Relaxed structures from a DFT study of the Σ9 (111)/(-1-15)[1-10] asymmetric tilt grain boundary in rock-salt MgO

They can include metastable forms and reference structures, such as a clean host or a free molecule. Learned potentials proposed many of the starting structures, and made any amorphous part.

One form of the boundary (88 Mg and 88 O atoms), relaxed in r2SCAN:
176
Lattice="5.945 0 0 -1.4863 7.7228 0 -1.4936 -3.0629 38.1232" pbc="T T T"
Mg 0 0 0
Mg 2.973 0 0
Mg 1.487 2.574 0
Mg 4.458 2.572 0.001
Mg 2.972 5.149 0
Mg 0 5.151 -0.001
O 1.486 0.859 1.213
O 4.459 0.858 1.218
O -0.001 3.432 1.217
O 2.974 3.429 1.212
O 1.485 6.008 1.211
O 4.46 6.008 1.209
Mg 0.004 1.717 2.433
Mg 2.969 1.716 2.43
Mg 1.487 4.287 2.428
Mg 4.458 4.289 2.423
Mg -0.001 6.87 2.424
Mg 2.973 6.865 2.424
O 0.005 0.003 3.643
O 2.967 0.003 3.642
O 1.485 2.576 3.649
O 2.975 5.141 3.615
O -0.002 5.157 3.637
O 4.46 2.567 3.657
Mg 4.46 0.867 4.847
Mg 1.487 5.993 4.828
Mg 4.459 5.986 4.833
Mg 1.485 0.869 4.87
Mg -0.013 3.444 4.884
Mg 2.984 3.434 4.866
O 1.485 4.325 6.032
O 2.974 6.835 5.98
O 0.039 1.697 6.114
O 2.932 1.697 6.111
O 4.461 4.298 6.055
O -0.002 6.906 6.121
Mg -0.096 -0.078 7.209
Mg 3.07 -0.078 7.209
Mg 1.475 2.725 7.245
Mg 2.986 5.12 7.27
Mg 4.458 2.503 7.436
Mg -0.014 5.223 7.367
O 4.465 0.761 8.339
O 0.019 3.475 8.45
O 2.939 3.443 8.463
O -1.537 6.02 8.481
O 1.531 6.031 8.474
Mg 4.456 -0.743 9.494
Mg 4.468 4.242 9.625
Mg 1.469 4.263 9.622
O 2.97 4.985 10.872
O -0.005 4.821 10.966
O 4.456 -0.147 11.539
Mg -1.406 6.144 11.537
Mg 1.399 6.145 11.54
O 1.482 -0.163 11.846
Mg 0.002 1.229 12.199
Mg 2.963 1.227 12.204
O 1.491 2.599 12.569
O 4.447 2.585 12.572
Mg 2.97 4.032 12.835
Mg -0.005 3.995 12.857
O -1.502 5.501 13.411
O 1.495 5.503 13.412
Mg 1.482 -0.791 13.865
Mg 4.456 -0.823 13.881
O -0.022 0.608 14.208
O 2.987 0.605 14.211
Mg 1.487 2.068 14.599
Mg 4.451 2.065 14.602
O -0.003 3.475 14.996
O 2.969 3.475 15.003
Mg -1.49 4.885 15.401
Mg 1.482 4.886 15.401
O -0.004 6.338 15.833
O 2.969 6.333 15.842
Mg -0.006 0.049 16.247
Mg 2.971 0.047 16.248
O 1.482 1.472 16.629
O 4.455 1.474 16.638
Mg -0.004 2.903 17.032
Mg 2.969 2.904 17.032
O -1.489 4.33 17.439
O 1.481 4.329 17.438
Mg -0.004 5.76 17.845
Mg 2.969 5.758 17.847
O -0.003 -0.528 18.258
O 2.968 -0.529 18.257
Mg 1.483 0.902 18.663
Mg 4.455 0.903 18.663
O -0.002 2.33 19.062
O 2.968 2.33 19.061
Mg -1.49 3.757 19.46
Mg 1.482 3.758 19.461
O -0.003 5.188 19.866
O 2.968 5.188 19.866
Mg -0.004 -1.099 20.276
Mg 2.969 -1.1 20.278
O 1.484 0.331 20.685
O 4.454 0.33 20.685
Mg -0.004 1.756 21.091
Mg 2.969 1.757 21.091
O -1.49 3.186 21.486
O 1.483 3.188 21.494
Mg -0.006 4.612 21.875
Mg 2.971 4.611 21.876
O -0.004 -1.673 22.281
O 2.969 -1.678 22.29
Mg 1.483 -0.226 22.722
Mg 4.455 -0.225 22.722
O -0.004 1.185 23.12
O 2.968 1.185 23.127
Mg -1.486 2.595 23.521
Mg 1.478 2.592 23.524
O -0.022 4.055 23.912
O 2.987 4.051 23.916
Mg -1.49 5.483 24.242
Mg 1.483 5.451 24.258
O 1.47 -0.843 24.711
O 4.468 -0.841 24.712
Mg -0.004 0.628 25.288
Mg 2.97 0.665 25.267
O -1.482 2.075 25.552
O 1.474 2.061 25.554
Mg 0.002 3.432 25.919
Mg 2.963 3.431 25.925
O 1.483 4.823 26.277
Mg 1.566 -1.485 26.583
Mg 4.371 -1.484 26.587
O -1.49 4.807 26.584
O 2.97 -0.161 27.157
O -0.005 -0.325 27.251
Mg -1.502 0.418 28.499
Mg 1.497 0.397 28.501
Mg -1.491 5.403 28.63
O 1.434 -1.371 29.65
O 4.502 -1.36 29.642
O 0.026 1.217 29.661
O 2.946 1.185 29.674
O -1.5 3.899 29.784
Mg -1.493 2.157 30.687
Mg 2.979 -0.563 30.756
Mg -0.021 -0.46 30.854
Mg 1.49 1.935 30.878
Mg -0.105 4.737 30.914
Mg 3.061 4.738 30.914
O 2.967 -2.246 32.002
O 0.033 2.963 32.012
O 2.926 2.963 32.009
O -0.009 -2.175 32.143
O 1.48 0.335 32.091
O -1.495 0.362 32.069
Mg 2.978 1.216 33.239
Mg -1.493 -1.326 33.29
Mg 1.478 -1.333 33.296
Mg -0.019 1.225 33.257
Mg -1.495 3.793 33.276
Mg 1.48 3.791 33.254
O -0.01 -0.481 34.508
O 2.967 -0.497 34.486
O -1.495 2.093 34.466
O 1.48 2.084 34.475
O -0.002 4.657 34.481
O 2.96 4.657 34.48
Mg -0.008 -2.205 35.699
Mg 2.966 -2.21 35.7
Mg -1.493 0.371 35.7
Mg 1.479 0.373 35.695
Mg -0.004 2.944 35.693
Mg 2.961 2.943 35.69
O -1.495 -1.348 36.914
O 1.48 -1.348 36.912
O -0.008 1.231 36.911
O 2.966 1.228 36.906
O -1.494 3.802 36.905
O 1.479 3.801 36.91

One form of the boundary (84 Mg and 84 O atoms), relaxed in r2SCAN:
168
Lattice="5.945 0 0 1.4863 7.7228 0 -0.0002 0.8457 36.5889" pbc="T T T"
Mg 2.229 1.287 0.003
Mg 5.202 1.287 0.001
Mg 0.743 3.861 0
Mg 3.716 3.861 0
Mg 2.229 6.436 -0.001
Mg 5.202 6.436 -0.003
O 0.742 2.149 1.216
O 3.717 2.147 1.211
O 2.228 4.714 1.214
O 5.204 4.714 1.218
O 3.716 7.295 1.212
O 6.688 7.297 1.21
Mg 0.74 0.438 2.427
Mg 3.719 0.437 2.426
Mg 2.23 2.992 2.446
Mg 5.202 3 2.435
Mg 3.714 5.57 2.407
Mg 6.69 5.584 2.422
O 2.229 1.304 3.636
O 5.203 1.298 3.638
O 2.224 6.423 3.616
O 5.207 6.421 3.618
O 0.755 3.865 3.679
O 3.706 3.852 3.658
Mg 2.232 4.734 4.827
Mg 5.199 4.729 4.829
Mg 3.714 7.285 4.762
Mg 0.686 2.122 4.92
Mg 3.775 2.121 4.914
Mg 6.689 7.341 4.891
O 0.783 0.37 5.976
O 3.674 0.369 5.976
O 3.702 5.557 6.028
O 5.212 3.109 6.074
O 6.7 5.655 6.13
O 2.229 2.942 6.237
Mg 2.224 1.123 7.048
Mg 2.318 6.467 7.211
Mg 5.112 6.475 7.206
Mg 3.757 3.926 7.259
Mg 6.657 3.966 7.261
O 3.715 7.424 8.322
O 2.223 4.7 8.461
O 5.212 4.724 8.465
Mg 3.714 5.585 9.643
Mg 6.691 5.377 9.809
Mg 2.229 0.361 10.404
O 2.16 6.693 10.354
O 5.272 6.694 10.356
Mg 5.202 0.337 10.73
O 0.744 1.756 10.978
O 3.714 1.751 10.984
Mg 2.24 3.091 11.43
Mg 5.19 3.101 11.425
O 6.689 4.525 11.698
O 3.715 4.561 11.675
Mg 2.247 6.032 12.222
Mg 5.184 6.033 12.222
O 3.715 7.441 12.684
O 6.689 7.458 12.707
Mg 0.763 1.128 13.037
Mg 3.696 1.124 13.041
O 2.232 2.581 13.439
O 5.199 2.58 13.434
Mg 0.742 3.994 13.83
Mg 3.717 3.995 13.835
O 2.229 5.412 14.222
O 5.203 5.413 14.222
Mg 3.715 6.865 14.656
Mg 6.689 6.867 14.658
O 0.746 0.575 15.078
O 3.713 0.574 15.079
Mg 2.229 1.997 15.472
Mg 5.202 1.996 15.464
O 0.743 3.428 15.864
O 3.716 3.428 15.865
Mg 2.229 4.853 16.266
Mg 5.202 4.852 16.266
O 3.715 6.281 16.667
O 6.688 6.282 16.667
Mg 2.23 7.719 17.082
Mg 5.202 7.718 17.082
O 2.229 1.428 17.495
O 5.202 1.427 17.493
Mg 0.742 2.855 17.893
Mg 3.716 2.856 17.894
O 2.229 4.284 18.294
O 5.202 4.284 18.295
Mg 3.715 5.713 18.695
Mg 6.689 5.713 18.696
O 2.229 7.141 19.096
O 5.202 7.141 19.094
Mg 5.201 0.85 19.507
Mg 2.23 0.85 19.507
O 0.743 2.286 19.922
O 3.716 2.287 19.921
Mg 2.229 3.716 20.322
Mg 5.202 3.716 20.323
O 3.715 5.14 20.724
O 6.688 5.141 20.725
Mg 2.229 6.573 21.125
Mg 5.202 6.571 21.117
O 3.718 7.995 21.51
O 6.685 7.994 21.511
Mg 0.742 1.702 21.93
Mg 3.716 1.704 21.933
O 2.228 3.156 22.367
O 5.202 3.157 22.367
Mg 3.714 4.573 22.754
Mg 6.689 4.574 22.758
O 2.232 5.989 23.155
O 5.199 5.988 23.15
Mg 3.735 7.444 23.548
Mg 6.668 7.441 23.551
O 0.742 1.11 23.882
O 3.716 1.128 23.905
Mg 2.247 2.535 24.366
Mg 5.184 2.537 24.366
O 0.742 4.043 24.891
O 3.716 4.008 24.914
Mg 2.241 5.468 25.164
Mg 5.191 5.478 25.159
O 3.717 6.818 25.605
O 6.687 6.813 25.611
Mg 2.229 8.231 25.859
O 2.159 1.875 26.233
O 5.271 1.876 26.235
Mg 5.202 8.208 26.185
Mg 0.741 3.191 26.78
Mg 3.717 2.983 26.946
O 2.219 3.844 28.124
O 5.208 3.869 28.128
O 3.716 1.144 28.267
Mg 0.774 4.602 29.327
Mg 3.674 4.642 29.33
Mg 2.319 2.094 29.383
Mg 5.113 2.102 29.378
Mg 5.208 7.446 29.541
O 5.202 5.626 30.352
O 0.731 2.914 30.459
O 2.219 5.459 30.515
O 3.729 3.011 30.561
O 3.757 8.199 30.612
O 6.649 8.199 30.613
Mg 0.742 1.227 31.698
Mg 3.657 6.447 31.675
Mg 6.745 6.447 31.669
Mg 3.718 1.284 31.827
Mg 2.233 3.839 31.76
Mg 5.199 3.834 31.761
O 3.725 4.716 32.931
O 6.676 4.704 32.91
O 2.224 2.148 32.971
O 5.207 2.146 32.973
O 2.228 7.27 32.951
O 5.202 7.265 32.953
Mg 5.201 5.576 34.143
Mg 0.741 2.984 34.167
Mg 3.717 2.998 34.181
Mg 2.23 5.569 34.154
Mg 3.712 8.132 34.163
Mg 6.691 8.131 34.162
O 0.743 1.272 35.379
O 3.715 1.274 35.377
O 2.228 3.854 35.371
O 5.203 3.854 35.374
O 3.714 6.421 35.378
O 6.689 6.419 35.373

One form of the boundary (47 Mg and 47 O atoms), relaxed in r2SCAN:
94
Lattice="2.9725 0 0 1.4863 7.7228 0 -1.4863 1.8894 39.8158" pbc="T T T"
Mg 0.743 1.286 0.001
Mg 2.229 3.861 0
Mg 3.716 6.437 -0.001
O 2.229 2.145 1.214
O 3.716 4.718 1.215
O 2.229 7.295 1.211
Mg 2.229 0.428 2.429
Mg 0.743 2.999 2.428
Mg 2.229 5.583 2.424
O 0.743 1.287 3.644
O 2.229 3.853 3.647
O 3.716 6.442 3.631
Mg 0.743 4.73 4.836
Mg 2.229 2.136 4.862
Mg 2.229 7.293 4.866
O 2.229 5.581 6.014
O 2.229 0.451 6.082
O 0.743 2.965 6.109
Mg 2.229 3.955 7.24
Mg 0.743 1.246 7.28
Mg 3.716 6.367 7.334
O 0.743 4.658 8.362
O 2.229 7.32 8.407
O 2.229 2.114 8.845
Mg 0.743 3.207 9.516
Mg 3.716 7.834 9.615
O 0.743 0.608 11.035
Mg 2.229 1.847 11.55
O 0.743 3.357 11.593
Mg 2.229 4.738 12.224
O 0.743 6.058 12.645
Mg 2.229 7.484 12.88
O 2.229 1.287 13.459
Mg 0.743 2.661 13.916
O 2.229 4.071 14.219
Mg 0.743 5.544 14.636
O 2.229 6.956 15.044
Mg 3.716 8.364 15.44
O 0.743 2.093 15.881
Mg 2.229 3.522 16.284
O 0.743 4.947 16.662
Mg 2.229 6.383 17.069
O 0.743 7.807 17.48
Mg 0.743 1.513 17.886
O 2.229 2.95 18.295
Mg 0.743 4.378 18.697
O 2.229 5.806 19.095
Mg 0.743 7.237 19.501
O 0.743 0.945 19.908
Mg 2.229 2.375 20.315
O 0.743 3.807 20.721
Mg 2.229 5.234 21.119
O 0.743 6.663 21.52
Mg 2.229 8.099 21.93
O 2.229 1.805 22.336
Mg 0.743 3.229 22.747
O 2.229 4.665 23.154
Mg 0.743 6.09 23.532
O 2.229 7.519 23.935
Mg -0.743 1.248 24.375
O 0.743 2.657 24.772
Mg 2.229 4.068 25.18
O 0.743 5.542 25.597
Mg 2.229 6.951 25.9
O 0.743 8.326 26.357
Mg 0.743 2.128 26.936
O 2.229 3.555 27.171
Mg 0.743 4.874 27.592
O 2.229 6.255 28.222
Mg 0.743 7.765 28.266
O 2.229 9.004 28.781
Mg -0.743 1.778 30.201
Mg 2.229 6.405 30.3
O 0.743 7.498 30.971
O 0.743 2.292 31.409
O 2.229 4.954 31.454
Mg -0.743 3.245 32.481
Mg 2.229 8.366 32.536
Mg 0.743 5.658 32.576
O 2.229 6.647 33.707
O 0.743 9.162 33.734
O 0.743 4.032 33.801
Mg 0.743 2.319 34.95
Mg 2.229 4.882 34.98
Mg 0.743 7.476 34.954
O -0.743 3.17 36.185
O 0.743 5.759 36.169
O 2.229 8.325 36.172
Mg 0.743 4.03 37.392
Mg 2.229 6.613 37.388
Mg 0.743 9.184 37.387
O 0.743 2.318 38.605
O -0.743 4.894 38.6
O 0.743 7.467 38.602

One form of the boundary (47 Mg and 47 O atoms), relaxed in r2SCAN:
94
Lattice="2.9725 0 0 1.4863 7.7228 0 0 3.0217 39.5899" pbc="T T T"
Mg 2.229 1.286 0.004
Mg 0.743 3.861 0
Mg 2.229 6.437 -0.004
O 0.743 2.143 1.219
O 2.229 4.723 1.21
O 3.716 7.293 1.212
Mg 0.743 0.419 2.432
Mg 2.229 3.005 2.423
Mg 3.716 5.587 2.426
O 2.229 1.271 3.647
O 0.743 3.865 3.628
O 2.229 6.448 3.647
Mg 0.743 2.121 4.83
Mg 2.229 4.744 4.825
Mg 3.716 7.297 4.91
O 2.229 2.97 6.001
O 3.716 5.596 6.046
O 2.229 8.16 6.162
Mg 0.743 3.849 7.133
Mg 2.229 1.378 7.338
Mg 2.229 6.357 7.387
O 2.229 4.592 8.294
O 0.743 2.188 8.615
O 3.716 7.324 8.666
Mg 2.229 8.214 9.518
Mg 0.743 4.104 9.6
O 2.229 4.93 10.923
Mg 3.716 6.244 11.289
O 2.229 7.812 11.508
Mg 2.229 1.433 12.204
O 0.743 2.757 12.554
Mg 2.229 4.206 12.787
O 3.716 5.72 13.304
Mg 2.229 7.074 13.765
O 3.716 8.497 14.13
Mg 0.743 2.254 14.551
O 2.229 3.667 14.937
Mg 3.716 5.079 15.321
O 2.229 6.517 15.756
Mg 3.716 7.945 16.164
O 0.743 1.655 16.556
Mg 2.229 3.093 16.964
O 0.743 4.515 17.368
Mg 2.229 5.941 17.769
O 3.716 7.376 18.178
Mg 2.229 8.806 18.583
O 2.229 2.512 18.985
Mg 0.743 3.943 19.391
O 2.229 5.372 19.795
Mg 3.716 6.801 20.199
O 2.229 8.233 20.605
Mg 2.229 1.938 21.007
O 0.743 3.368 21.412
Mg 2.229 4.804 21.821
O 3.716 6.23 22.222
Mg 2.229 7.652 22.626
O 3.716 9.089 23.034
Mg 0.743 2.799 23.426
O 2.229 4.228 23.834
Mg 0.743 5.665 24.269
O 2.229 7.077 24.653
Mg 3.716 8.491 25.039
O 0.743 2.248 25.459
Mg 2.229 3.671 25.825
O 0.743 5.024 26.286
Mg 2.229 6.539 26.803
O 3.716 7.988 27.036
Mg 2.229 9.312 27.386
O 2.229 2.933 28.082
Mg 0.743 4.5 28.301
O 2.229 5.815 28.667
Mg 3.716 6.64 29.99
Mg 2.229 2.531 30.071
O 0.743 3.42 30.924
O 3.716 8.557 30.975
O 2.229 6.153 31.296
Mg 2.229 4.387 32.203
Mg 2.229 9.367 32.252
Mg 3.716 6.895 32.457
O 2.229 2.585 33.428
O 0.743 5.149 33.544
O 2.229 7.774 33.589
Mg 0.743 3.448 34.68
Mg 2.229 6.001 34.765
Mg 3.716 8.623 34.76
O 2.229 4.297 35.943
O 2.229 9.473 35.943
O 3.716 6.879 35.962
Mg 0.743 5.158 37.164
Mg 2.229 7.739 37.167
Mg 3.716 10.326 37.158
O 0.743 3.451 38.378
O 2.229 6.021 38.38
O 3.716 8.602 38.371

One form of the boundary (45 Mg and 45 O atoms), relaxed in r2SCAN:
90
Lattice="2.9725 0 0 1.4863 7.7228 0 0 -2.1491 38.2895" pbc="T T T"
Mg 0 0 0
Mg 1.486 2.572 0.002
Mg 2.973 5.15 -0.002
O 1.486 0.853 1.221
O 2.973 3.43 1.211
O 1.486 6.014 1.209
Mg 2.973 1.708 2.434
Mg 1.486 4.291 2.42
Mg 2.973 6.872 2.427
O 1.486 2.562 3.628
O 2.973 5.159 3.616
O 2.973 0.004 3.678
Mg 2.973 3.371 4.835
Mg 1.486 6.023 4.805
Mg 1.486 0.892 4.931
O 1.486 4.311 5.954
O 2.973 1.743 6.096
O 2.973 6.803 6.155
Mg 2.973 5.009 6.99
Mg 2.973 0.146 7.359
Mg 1.486 2.566 7.654
O 1.486 0.735 8.441
O 2.973 3.742 8.416
Mg 2.973 4.905 9.935
O 1.486 6.155 10.136
Mg 1.486 0.058 10.3
O 2.973 1.265 11.116
Mg 1.486 2.567 11.53
O 2.973 4.077 11.743
Mg 1.486 5.598 12.256
O 2.973 6.92 12.697
Mg 2.973 0.611 13.048
O 1.486 2.095 13.504
Mg 2.973 3.506 13.9
O 1.486 4.922 14.264
Mg 2.973 6.367 14.693
O 2.973 0.071 15.104
Mg 1.486 1.497 15.502
O 2.973 2.935 15.915
Mg 1.486 4.358 16.316
O 2.973 5.787 16.712
Mg 2.973 -0.501 17.12
O 1.486 0.928 17.528
Mg 2.973 2.358 17.931
O 1.486 3.789 18.337
Mg 2.973 5.218 18.741
O 0 -1.075 19.145
Mg 1.486 0.356 19.549
O 2.973 1.785 19.953
Mg 1.486 3.216 20.358
O 2.973 4.646 20.762
Mg 1.486 6.074 21.169
O 1.486 -0.214 21.578
Mg 2.973 1.215 21.974
O 1.486 2.639 22.375
Mg 2.973 4.076 22.788
O 1.486 5.503 23.186
Mg 1.486 -0.793 23.596
O 2.973 0.652 24.025
Mg 1.486 2.068 24.389
O 2.973 3.478 24.786
Mg 1.486 4.963 25.241
O 1.486 -1.346 25.593
Mg 2.973 -0.024 26.033
O 1.486 1.496 26.547
Mg 2.973 3.006 26.76
O 1.486 4.309 27.174
Mg 2.973 5.516 27.989
O 2.973 -0.581 28.153
Mg 1.486 0.669 28.355
O 2.973 4.839 29.849
O 1.486 1.831 29.873
Mg 2.973 3.008 30.636
Mg 1.486 5.428 30.931
Mg 1.486 0.565 31.299
O 1.486 -1.229 32.135
O 1.486 3.831 32.194
O 2.973 1.262 32.335
Mg 2.973 4.682 33.358
Mg 2.973 -0.449 33.485
Mg 1.486 2.203 33.454
O 1.486 5.57 34.612
O 1.486 0.414 34.673
O 2.973 3.012 34.662
Mg 1.486 -1.298 35.862
Mg 2.973 1.283 35.87
Mg 1.486 3.866 35.856
O 2.973 -0.441 37.081
O 1.486 2.144 37.079
O 2.973 4.721 37.069

One form of the boundary (45 Mg and 45 O atoms), relaxed in r2SCAN:
90
Lattice="2.9725 0 0 1.4863 7.7228 0 -1.4863 3.7206 38.3561" pbc="T T T"
Mg 0 0 0
Mg 1.486 2.576 -0.002
Mg 2.973 5.147 0.002
O 1.486 0.858 1.213
O 2.973 3.433 1.21
O 1.486 6.005 1.218
Mg 2.973 1.724 2.423
Mg 1.486 4.286 2.429
Mg 2.973 6.861 2.43
O 1.486 2.586 3.629
O 1.486 7.717 3.642
O 2.973 5.14 3.651
Mg 1.486 0.876 4.828
Mg 2.973 3.434 4.875
Mg 1.486 5.99 4.862
O 0 1.741 6.001
O 1.486 4.301 6.134
O 2.973 6.807 6.075
Mg 1.486 7.807 7.199
Mg 1.486 2.494 7.34
Mg 2.973 5.137 7.317
O 2.973 8.496 8.248
O 2.973 3.474 8.523
O 1.486 5.952 8.88
Mg 1.486 4.055 9.604
Mg 2.973 7.17 9.577
O 2.973 8.208 11.164
Mg 0 1.715 11.393
O 1.486 3.395 11.52
Mg 2.973 4.641 12.383
O 1.486 5.966 12.754
Mg 2.973 7.429 12.966
O 1.486 8.952 13.496
Mg 1.486 2.542 13.977
O 0 3.972 14.305
Mg 1.486 5.466 14.733
O 2.973 6.878 15.131
Mg 1.486 8.285 15.513
O 1.486 2.003 15.956
Mg 0 3.432 16.358
O 1.486 4.862 16.742
Mg 2.973 6.302 17.153
O 1.486 7.722 17.561
Mg 2.973 9.149 17.963
O 0 2.864 18.371
Mg 1.486 4.292 18.776
O 0 5.722 19.178
Mg 1.486 7.151 19.58
O 2.973 8.58 19.985
Mg 0 2.294 20.393
O 1.486 3.721 20.795
Mg 0 5.142 21.203
O 1.486 6.581 21.614
Mg 2.973 8.012 21.998
O 1.486 9.441 22.4
Mg 1.486 3.159 22.844
O 0 4.566 23.225
Mg 1.486 5.977 23.624
O 2.973 7.471 24.051
Mg 1.486 8.902 24.379
O 1.486 2.492 24.86
Mg 0 4.015 25.39
O 1.486 5.477 25.602
Mg 0 6.803 25.973
O 1.486 8.048 26.836
Mg 2.973 9.729 26.963
O 0 3.235 27.192
Mg 0 4.273 28.779
Mg 1.486 7.388 28.753
O 1.486 5.492 29.476
O 0 7.969 29.833
O 0 2.948 30.108
Mg 0 6.306 31.04
Mg 1.486 8.949 31.016
Mg 1.486 3.636 31.157
O 1.486 7.142 32.222
O 0 4.637 32.281
O 2.973 9.702 32.356
Mg 1.486 5.453 33.495
Mg 0 8.01 33.482
Mg 1.486 10.567 33.528
O 1.486 3.726 34.714
O 0 6.304 34.705
O 1.486 8.857 34.727
Mg 0 4.582 35.927
Mg 1.486 7.157 35.927
Mg 0 9.72 35.933
O 1.486 5.438 37.138
O 0 8.01 37.147
O 1.486 10.585 37.143
